Relaxed point defects in AlIr2 (P2/m)

Each is one defect in a periodic cell, named by the atoms that it adds and removes. Nearby atoms may have rearranged, and its site needn't be the most stable one. Unless it was free, the lattice is the bulk crystal's, which may come from another functional.

One Ir vacancy (Al32Ir63), relaxed in r2SCAN:
95
Lattice="9.0665 -5.6242 0.0102 18.133 0 0.0205 34.1722 0 13.094" pbc="T T T"
Ir 6.942 -4.218 0.046
Ir 15.956 -4.218 0.034
Ir 2.335 -1.399 0.006
Ir 11.402 -1.413 0.016
Ir 11.436 -4.218 0.085
Ir 20.508 -4.218 0.065
Ir 6.927 -1.404 0.064
Ir 15.994 -1.409 0.074
Ir 14.014 -4.218 2.026
Ir 18.634 -4.218 2.097
Ir 23.131 -4.218 2.071
Ir 9.509 -1.363 2.054
Ir 14.114 -1.395 2.121
Ir 18.576 -1.449 2.065
Ir 23.181 -1.417 2.132
Ir 16.346 -5.559 2.321
Ir 25.482 -5.553 2.332
Ir 16.346 -2.877 2.321
Ir 25.482 -2.884 2.332
Ir 11.805 -2.746 2.261
Ir 20.897 -2.747 2.309
Ir 11.83 -0.065 2.299
Ir 20.872 -0.066 2.271
Al 23.917 -5.621 4.343
Al 19.39 -2.813 4.345
Al 23.917 -2.816 4.343
Al 28.452 -2.806 4.311
Al 19.386 -0.006 4.301
Al 32.966 -5.62 4.365
Al 37.523 -5.623 4.366
Al 32.966 -2.816 4.365
Ir 21.731 -4.218 4.473
Ir 26.348 -4.218 4.46
Ir 30.774 -4.218 4.468
Ir 35.343 -4.218 4.511
Ir 17.204 -1.402 4.465
Ir 21.73 -1.404 4.492
Ir 26.27 -1.41 4.475
Ir 30.797 -1.408 4.502
Al 26.153 -5.619 6.545
Al 26.153 -2.817 6.545
Ir 19.357 -1.404 6.539
Ir 28.423 -1.408 6.549
Al 30.685 -5.615 6.564
Al 39.751 -5.621 6.575
Ir 28.422 -4.218 6.559
Ir 32.948 -4.218 6.561
Ir 37.487 -4.218 6.575
Ir 41.996 -4.218 6.579
Al 30.685 -2.822 6.564
Al 35.219 -2.803 6.567
Al 39.751 -2.816 6.575
Ir 23.889 -1.41 6.554
Ir 32.956 -1.402 6.565
Al 26.153 -0.009 6.557
Ir 35.09 -4.218 8.627
Ir 44.16 -4.218 8.633
Ir 26.039 -1.41 8.634
Ir 30.563 -1.404 8.634
Ir 35.105 -1.402 8.644
Ir 39.63 -1.408 8.644
Ir 30.568 -4.218 8.662
Ir 39.631 -4.218 8.665
Al 28.347 -2.811 8.748
Al 41.948 -5.623 8.779
Al 32.88 -2.805 8.761
Al 37.413 -2.811 8.761
Al 41.948 -2.813 8.779
Al 23.813 -0.007 8.751
Al 28.347 -0.001 8.75
Al 37.414 -0.001 8.758
Ir 44.929 -5.612 10.87
Ir 53.997 -5.61 10.88
Ir 38.138 -4.218 10.932
Ir 42.674 -4.218 10.927
Ir 47.19 -4.218 10.946
Ir 51.728 -4.218 10.929
Ir 35.864 -2.826 10.86
Ir 40.399 -2.807 10.894
Ir 44.929 -2.824 10.87
Ir 49.464 -2.798 10.895
Ir 33.606 -1.397 10.922
Ir 38.131 -1.408 10.926
Ir 42.672 -1.415 10.933
Ir 47.198 -1.404 10.936
Ir 31.333 -0.006 10.884
Ir 40.398 -0.014 10.885
Al 52.387 -5.607 13.031
Al 38.785 -2.802 13.042
Al 47.872 -2.778 13.039
Al 52.387 -2.829 13.031
Al 38.806 -0.034 13.029
Al 43.338 -5.604 13.099
Al 43.338 -2.832 13.099
Al 47.851 -0.01 13.052
